Sr3SiSe (Imma)

This crystal was derived from Ba3SiO (Imma; itself a constructed crystal) by replacing O by Se, then replacing Ba by Sr.

Method
VASP relaxed the cell in r2SCAN, with PBE PAW potentials (Si, Se, Sr_sv), a 520 eV cutoff, Gaussian smearing of 0.1 eV. That geometry also served for TM (VASP). A copy was also relaxed with PBEsol (VASP) and the hybrid PBE0 (VASP).

Computing times, on virtual CPUs of a shared Intel Xeon server
Method | k-points | One run
r2SCAN (VASP) | 6×6×6 | not given
r2SCAN (GPAW) | 6×6×6 | 10 min on 8 CPUs
PBEsol (VASP) | 6×6×6 | not given
TM (VASP) | 6×6×6 | not given
HSE06 (VASP) | 3×3×3 | not given
PBE0 (VASP) | 2×2×2 | not given
One run is the wall time to compute the 10-atom cell from scratch, at fixed geometry with those k-points, plus any analysis of its bands, orbitals and charges, which differs between methods. Semilocal runs correct the energies, forces and stresses of PBE0 (VASP) for a coarse k-mesh, and a single run's time leaves them out.

A machine-learned potential finds that this structure, once disturbed, distorts and gains at least 45 meV per atom. TM is Tao and Mo's meta-GGA, which comes from an expansion of the density matrix. TM typically makes a semiconductor's gap 1.0 eV too narrow. PBE0 is a global hybrid on PBE. PBE0 typically makes a semiconductor's gap 0.5 eV too wide.

Structure
data_Sr3SiSe
_symmetry_space_group_name_H-M 'Imma'
_symmetry_Int_Tables_number 74
_cell_length_a 7.978
_cell_length_b 12.002
_cell_length_c 7.744
_cell_angle_alpha 90
_cell_angle_beta 90
_cell_angle_gamma 90
loop_
_atom_site_label
_atom_site_fract_x
_atom_site_fract_y
_atom_site_fract_z
Se1 0 0 0
Si1 0 0.25 0.4574
Sr1 0 0.75 0.145
Sr2 0.25 0.0889 0.25

Properties
Band gap (eV): r2SCAN gives 0.55, PBEsol gives 0.21, TM gives 0.31, PBE0 gives 1.22
Formation energy (eV/atom): r2SCAN gives −1.048, PBEsol gives −0.882
Volume per atom (Å³): r2SCAN gives 37.08, PBEsol gives 35.78, PBE0 gives 36.90
Harmonic-mean electron mass (m_e): r2SCAN gives 0.230, TM gives 0.194
Harmonic-mean hole mass (m_e): r2SCAN gives 1.00, TM gives 0.91

In r2SCAN the gap is indirect; the valence edge is mainly Si p. The machine-learned potential SevenNet-0 has no result, as it relaxes the parent to another structure.